Relaxed structures: Cr(110) on In2O3(110) (bixbyite structure)

The metal film is strained to fit the substrate, and the learned potential PET-MAD placed it. DFT then relaxed the substrate's upper half and the film's two nearest planes, with the rest of the film rigid.

The substrate's slab alone (32 In and 48 O atoms), relaxed in r2SCAN+rVV10:
80
Lattice="-2.9239 8.2699 0 -8.7716 0 0 0 0 32.0428" pbc="T T F"
O -2.297 0.1 5.5
O -5.029 2.054 5.559
O -9.108 2.392 5.707
O -2.67 5.756 5.714
In -7.103 1.827 5.794
In -10.227 4.133 5.922
In -7.319 8.248 5.914
O -6.766 6.178 6.046
O -9.488 8.102 6.023
In -4.64 6.4 6.093
In -1.639 1.166 7.237
O -9.19 5.175 7.426
O -6.83 2.932 7.524
O -2.481 3.176 7.482
In -10.438 6.943 7.495
In -4.596 2.817 7.577
O -4.889 4.915 7.729
O -3.724 7.526 7.733
O -3.763 0.78 7.808
In -7.096 5.075 7.827
O -9.633 8.266 9.02
O -0.692 1.842 9.082
In -10.03 3.982 9.168
O -6.516 6.555 9.336
In -7.315 2.078 9.428
O -2.23 5.849 9.417
In -4.37 6.202 9.388
In -4.593 0.147 9.639
O -5.168 2.296 9.661
O -7.938 4.162 9.713
In -10.425 7.364 10.9
O -2.061 3.374 11.035
O -4.986 4.893 11.02
O -3.862 7.481 11.066
In -1.264 1.314 11.177
In -7.112 5.449 11.177
O -3.351 0.905 11.279
O -7.818 1.244 11.336
O -8.345 7.261 11.34
In -4.188 2.961 11.419
O -8.052 4.216 12.635
In -4.187 6.054 12.707
O -10.737 6.216 12.663
O -5.424 1.906 12.921
In -4.358 0.005 12.982
In -10.222 4.116 12.965
O -6.274 6.351 13.014
O -0.954 2.016 13.24
In -7.507 2.195 13.259
O -3.616 4.013 13.323
In -7.468 5.288 14.489
O -3.904 7.076 14.533
O -3.368 1.014 14.648
In -10.396 7.026 14.627
O -8.308 7.36 14.657
In -4.611 2.793 14.787
O -9.568 4.891 14.845
O -7.825 0.833 14.942
In -1.274 0.907 15.027
O -6.705 3.359 14.997
O -3.691 4.065 16.272
O -6.474 5.973 16.271
In -7.159 8.107 16.391
O -9.499 2.441 16.549
In -4.345 6.225 16.486
O -10.988 6.472 16.557
O -5.175 1.7 16.688
In -1.625 4.356 16.693
In -7.311 2.033 16.767
O -5.032 8.245 16.904
In -4.444 3.244 18.124
In -7.357 5.378 18.134
O -6.542 3.508 18.209
O -8.099 7.348 18.182
O -8.155 0.669 18.29
In -1.428 1.398 18.323
O -9.344 4.94 18.374
In -10.243 6.984 18.434
O -4.47 5.493 18.535
O -3.031 5.431 18.97

The substrate's slab alone (32 In and 48 O atoms), relaxed in r2SCAN+rVV10:
80
Lattice="-2.9239 8.2699 0 -8.7716 0 0 0 0 32.0428" pbc="T T F"
O -2.297 0.1 5.5
O -5.029 2.054 5.559
O -9.108 2.392 5.707
O -2.67 5.756 5.714
In -7.103 1.827 5.794
In -10.227 4.133 5.922
In -7.319 8.248 5.914
O -6.766 6.178 6.046
O -9.488 8.102 6.023
In -4.64 6.4 6.093
In -1.639 1.166 7.237
O -9.19 5.175 7.426
O -6.83 2.932 7.524
O -2.481 3.176 7.482
In -10.438 6.943 7.495
In -4.596 2.817 7.577
O -4.889 4.915 7.729
O -3.724 7.526 7.733
O -3.763 0.78 7.808
In -7.096 5.075 7.827
O -9.633 8.266 9.02
O -0.692 1.842 9.082
In -10.03 3.982 9.168
O -6.516 6.555 9.336
In -7.315 2.078 9.428
O -2.23 5.849 9.417
In -4.37 6.202 9.388
In -4.593 0.147 9.639
O -5.168 2.296 9.661
O -7.938 4.162 9.713
In -10.425 7.364 10.9
O -2.061 3.374 11.035
O -4.986 4.893 11.02
O -3.862 7.481 11.066
In -1.264 1.314 11.177
In -7.112 5.449 11.177
O -3.351 0.905 11.279
O -7.818 1.244 11.336
O -8.345 7.261 11.34
In -4.188 2.961 11.419
O -8.082 4.238 12.645
In -4.191 6.061 12.721
O -10.743 6.225 12.682
O -5.414 1.909 12.915
In -4.379 0.001 12.972
In -1.461 4.125 12.992
O -6.278 6.359 13.011
O -0.935 2.024 13.232
In -7.494 2.2 13.239
O -3.612 4.016 13.294
In -7.519 5.303 14.493
O -3.33 1.015 14.608
O -3.884 7.039 14.588
O -8.353 7.38 14.648
In -10.433 6.954 14.708
In -4.576 2.824 14.766
O -7.808 0.797 14.923
O -6.688 3.379 14.934
O -9.631 4.886 14.935
In -1.243 0.892 14.988
O -3.714 4.145 16.221
O -6.505 6.028 16.187
In -7.09 8.144 16.315
O -9.409 2.448 16.478
O -5.148 1.718 16.621
In -7.274 2.081 16.639
In -4.378 6.211 16.571
O -11.019 6.461 16.749
O -2.056 0.005 16.906
In -1.641 4.295 16.88
In -4.598 3.344 18.049
In -1.233 1.372 18.214
O -6.707 3.369 18.191
In -7.084 5.436 18.195
O -7.791 7.514 18.23
O -8.035 0.693 18.341
In -9.831 7.216 18.275
O -9.208 5.19 18.39
O -2.602 2.869 18.511
O -4.944 5.438 18.484

The strained film alone (48 Cr atoms), relaxed in r2SCAN+rVV10:
48
Lattice="-2.9239 8.2699 0 -8.7716 0 0 0 0 32.0428" pbc="T T F"
Cr -0.451 0.247 20.619
Cr -2.887 0.936 20.619
Cr -5.324 1.625 20.619
Cr -7.76 2.314 20.619
Cr -1.425 3.003 20.619
Cr -3.862 3.693 20.619
Cr -6.298 4.382 20.619
Cr -8.735 5.071 20.619
Cr -2.4 5.76 20.619
Cr -4.836 6.449 20.619
Cr -7.273 7.138 20.619
Cr -9.71 7.827 20.619
Cr -4.837 0.247 22.711
Cr -7.273 0.936 22.711
Cr -0.938 1.625 22.711
Cr -3.375 2.314 22.711
Cr -5.811 3.003 22.711
Cr -8.248 3.693 22.711
Cr -1.913 4.382 22.711
Cr -4.349 5.071 22.711
Cr -6.786 5.76 22.711
Cr -9.222 6.449 22.711
Cr -2.887 7.138 22.711
Cr -5.324 7.828 22.711
Cr -0.451 0.247 24.806
Cr -2.888 0.936 24.806
Cr -5.324 1.625 24.806
Cr -7.761 2.314 24.806
Cr -1.426 3.003 24.806
Cr -3.862 3.693 24.806
Cr -6.299 4.382 24.806
Cr -8.735 5.071 24.806
Cr -2.4 5.76 24.806
Cr -4.837 6.449 24.806
Cr -7.273 7.138 24.806
Cr -9.71 7.828 24.806
Cr -4.837 0.247 26.888
Cr -7.273 0.936 26.888
Cr -0.938 1.625 26.888
Cr -3.375 2.314 26.888
Cr -5.811 3.004 26.888
Cr -8.248 3.693 26.888
Cr -1.913 4.382 26.888
Cr -4.349 5.071 26.888
Cr -6.786 5.76 26.888
Cr -9.223 6.449 26.888
Cr -2.887 7.138 26.888
Cr -5.324 7.828 26.888
